Relaxed structures from a DFT study of AlMe3 adsorbed on bare In0.5Ga0.5As(110)

They can include metastable forms and reference structures, such as a clean host or a free molecule. Learned potentials proposed many of the starting structures, and made any amorphous part.

A slab (AlAs30C3Ga15H9In15), relaxed in r2SCAN+rVV10 with the first 24 atoms held:
73
Lattice="10.1604 0 0 -0.0606 14.3474 0 0 0 30" pbc="T T F"
As 9.29 2.441 5
As 2.495 7.223 5.001
As 5.863 12.005 5.002
As 2.868 0.101 5.187
As 6.235 4.884 5.186
As 9.6 9.665 5.185
In 0.324 0.246 5.726
In 3.692 5.027 5.726
In 7.057 9.808 5.729
Ga 7.025 2.679 5.833
Ga 0.23 7.46 5.834
Ga 3.598 12.243 5.835
As 5.894 1.146 7.337
In 0.028 3.471 7.277
As 9.26 5.927 7.338
In 3.393 8.253 7.279
As 2.467 10.711 7.339
In 6.761 13.036 7.279
Ga 3.418 1.101 7.382
Ga 6.785 5.884 7.382
Ga -0.008 10.668 7.379
As 2.648 3.445 7.492
As 6.013 8.226 7.495
As 9.381 13.01 7.493
As 5.931 4.764 9.432
As 9.288 9.545 9.434
As 2.494 14.338 9.44
In 6.86 2.315 9.474
As 9.482 2.278 9.534
Ga 3.451 4.676 9.493
As 2.673 7.044 9.533
In 0.045 7.081 9.494
Ga 6.808 9.466 9.485
As 6.044 11.832 9.536
In 3.418 11.89 9.476
Ga 0.01 14.262 9.491
As 5.898 8.245 11.445
As 2.548 3.52 11.486
Ga 6.822 13.12 11.51
As 9.29 13.118 11.518
As 6.114 1.095 11.627
Ga 0.079 3.442 11.609
As 9.422 5.785 11.633
Ga 3.431 8.212 11.595
As 2.613 10.558 11.597
In 3.5 1.071 11.669
In 6.788 5.762 11.735
In -0.012 10.64 11.683
Ga 0.343 7.347 13.129
Ga 3.551 12.155 13.126
In 7.093 9.655 13.227
In 0.303 0.318 13.309
In 3.684 5.011 13.285
Ga 7.034 2.412 13.555
As 5.944 11.986 13.577
As 9.5 2.661 13.791
As 2.678 7.371 13.786
As 6.135 4.66 14.03
As 9.545 9.419 13.982
As 2.73 14.233 13.969
H 7.286 0.296 14.409
H 9.106 12.726 14.83
H 5.566 0.767 14.932
C 6.637 0.963 14.984
Al 6.709 13.152 15.677
C 8.652 12.867 15.821
H 7.029 1.272 15.951
H 9.147 13.719 16.303
H 8.923 11.975 16.393
H 4.428 13.264 16.848
C 5.434 12.949 17.134
H 5.369 11.906 17.461
H 5.728 13.54 18.007

A slab (AlAs30C3Ga15H9In15), relaxed in r2SCAN+rVV10 with the first 24 atoms held:
73
Lattice="10.1604 0 0 -0.0606 14.3474 0 0 0 30" pbc="T T F"
As 9.29 2.441 5
As 2.495 7.223 5.001
As 5.863 12.005 5.002
As 2.868 0.101 5.187
As 6.235 4.884 5.186
As 9.6 9.665 5.185
In 0.324 0.246 5.726
In 3.692 5.027 5.726
In 7.057 9.808 5.729
Ga 7.025 2.679 5.833
Ga 0.23 7.46 5.834
Ga 3.598 12.243 5.835
As 5.894 1.146 7.337
In 0.028 3.471 7.277
As 9.26 5.927 7.338
In 3.393 8.253 7.279
As 2.467 10.711 7.339
In 6.761 13.036 7.279
Ga 3.418 1.101 7.382
Ga 6.785 5.884 7.382
Ga -0.008 10.668 7.379
As 2.648 3.445 7.492
As 6.013 8.226 7.495
As 9.381 13.01 7.493
As 5.923 4.77 9.439
As 9.298 9.553 9.435
As 2.497 14.327 9.437
In 6.845 2.318 9.48
As 9.47 2.268 9.535
Ga 3.44 4.698 9.484
In 0.065 7.102 9.469
As 2.686 7.06 9.535
Ga 6.816 9.462 9.492
As 6.042 11.831 9.536
In 3.413 11.865 9.495
Ga 0.016 14.25 9.485
Ga 0.091 3.524 11.532
As 2.556 3.552 11.491
As 5.911 8.297 11.482
As 9.267 13.051 11.461
As 6.05 1.005 11.613
As 9.452 5.848 11.601
Ga 3.445 8.224 11.606
As 2.634 10.57 11.637
Ga 6.8 13.006 11.596
In 3.422 1.079 11.685
In 6.83 5.839 11.69
In 0.002 10.577 11.727
Ga 7.014 2.596 13.145
Ga 3.705 12.144 13.133
In 0.349 0.141 13.242
In 7.037 9.802 13.269
In 3.64 5.023 13.36
Ga 0.273 7.273 13.37
As 9.398 2.472 13.634
As 2.7 7.41 13.78
As 6.044 12.158 13.787
As 6.147 4.663 13.987
As 9.493 9.439 14.018
As 2.748 14.214 13.982
H 0.417 5.458 14.309
H 2.262 3.302 14.517
H 8.871 5.822 14.893
C 9.91 5.641 15.16
C 2.052 3.513 15.578
Al 0.072 3.72 15.748
H 2.523 4.463 15.869
H 0.164 6.341 15.884
H 2.544 2.717 16.141
H 8.137 3.152 17.125
C 9.214 3.014 17.261
H 9.387 1.945 17.414
H 9.487 3.517 18.193

A slab (AlAs30C3Ga15H9In15), relaxed in r2SCAN+rVV10 with the first 24 atoms held:
73
Lattice="10.1604 0 0 -0.0606 14.3474 0 0 0 30" pbc="T T F"
As 9.29 2.441 5
As 2.495 7.223 5.001
As 5.863 12.005 5.002
As 2.868 0.101 5.187
As 6.235 4.884 5.186
As 9.6 9.665 5.185
In 0.324 0.246 5.726
In 3.692 5.027 5.726
In 7.057 9.808 5.729
Ga 7.025 2.679 5.833
Ga 0.23 7.46 5.834
Ga 3.598 12.243 5.835
As 5.894 1.146 7.337
In 0.028 3.471 7.277
As 9.26 5.927 7.338
In 3.393 8.253 7.279
As 2.467 10.711 7.339
In 6.761 13.036 7.279
Ga 3.418 1.101 7.382
Ga 6.785 5.884 7.382
Ga -0.008 10.668 7.379
As 2.648 3.445 7.492
As 6.013 8.226 7.495
As 9.381 13.01 7.493
As 5.931 4.765 9.432
As 9.287 9.545 9.434
As 2.494 14.338 9.44
In 6.86 2.315 9.474
As 9.482 2.278 9.534
Ga 3.451 4.676 9.493
As 2.672 7.044 9.533
In 0.044 7.081 9.494
Ga 6.807 9.466 9.485
As 6.043 11.832 9.536
In 3.418 11.89 9.476
Ga 0.009 14.262 9.491
As 5.898 8.245 11.446
As 2.548 3.52 11.486
Ga 6.821 13.121 11.51
As 9.289 13.119 11.518
As 6.113 1.096 11.626
Ga 0.079 3.443 11.608
As 9.422 5.785 11.633
Ga 3.431 8.212 11.595
As 2.612 10.558 11.595
In 3.499 1.071 11.669
In 6.788 5.762 11.735
In -0.014 10.64 11.683
Ga 0.343 7.348 13.129
Ga 3.549 12.155 13.123
In 7.093 9.657 13.228
In 0.304 0.32 13.307
In 3.684 5.012 13.285
Ga 7.034 2.412 13.555
As 5.942 11.987 13.577
As 9.5 2.662 13.791
As 2.678 7.371 13.786
As 6.135 4.66 14.03
As 9.545 9.42 13.983
As 2.729 14.233 13.967
H 7.291 0.296 14.416
H 5.567 0.768 14.927
H 9.096 12.73 14.852
C 6.637 0.965 14.984
Al 6.694 13.153 15.681
C 8.633 12.856 15.841
H 7.023 1.276 15.953
H 9.128 13.695 16.342
H 8.893 11.952 16.4
H 4.401 13.276 16.826
C 5.403 12.96 17.126
H 5.332 11.92 17.457
H 5.687 13.556 17.999

A slab (AlAs30C3Ga15H9In15), relaxed in r2SCAN+rVV10 with the first 24 atoms held:
73
Lattice="10.1604 0 0 -0.0606 14.3474 0 0 0 30" pbc="T T F"
As 9.29 2.441 5
As 2.495 7.223 5.001
As 5.863 12.005 5.002
As 2.868 0.101 5.187
As 6.235 4.884 5.186
As 9.6 9.665 5.185
In 0.324 0.246 5.726
In 3.692 5.027 5.726
In 7.057 9.808 5.729
Ga 7.025 2.679 5.833
Ga 0.23 7.46 5.834
Ga 3.598 12.243 5.835
As 5.894 1.146 7.337
In 0.028 3.471 7.277
As 9.26 5.927 7.338
In 3.393 8.253 7.279
As 2.467 10.711 7.339
In 6.761 13.036 7.279
Ga 3.418 1.101 7.382
Ga 6.785 5.884 7.382
Ga -0.008 10.668 7.379
As 2.648 3.445 7.492
As 6.013 8.226 7.495
As 9.381 13.01 7.493
As 5.93 4.776 9.447
As 9.296 9.541 9.431
As 2.494 14.33 9.431
In 6.841 2.32 9.481
As 9.467 2.274 9.536
Ga 3.446 4.697 9.479
In 0.056 7.083 9.491
As 2.68 7.059 9.534
Ga 6.812 9.457 9.495
As 6.046 11.828 9.534
In 3.42 11.875 9.484
Ga 0.015 14.258 9.48
Ga 0.114 3.501 11.543
As 2.572 3.562 11.474
As 5.904 8.29 11.488
As 9.263 13.064 11.456
As 6.042 1.002 11.609
Ga 3.436 8.233 11.6
As 2.646 10.586 11.624
Ga 6.796 13.008 11.594
In 3.414 1.086 11.676
In 6.803 5.826 11.729
As 9.439 5.82 11.652
In 0.017 10.607 11.692
Ga 7.002 2.591 13.147
Ga 3.71 12.154 13.132
Ga 0.349 7.38 13.205
In 0.338 0.145 13.25
In 7.04 9.81 13.251
In 3.596 4.963 13.436
As 9.386 2.47 13.635
As 2.708 7.409 13.78
As 6.049 12.161 13.789
As 6.131 4.646 14.014
As 9.509 9.452 13.981
As 2.741 14.22 13.976
H 1.636 4.447 14.363
H 9.286 5.758 14.785
H 2.472 2.908 14.908
C 1.989 3.839 15.204
Al 0.066 3.607 15.825
C 9.464 5.433 15.821
H 2.549 4.415 15.941
H 8.506 5.551 16.333
H 0.008 6.142 16.274
H 0.192 1.327 17.027
C 9.856 2.283 17.221
H 8.786 2.08 17.323
H 0.047 2.629 18.199
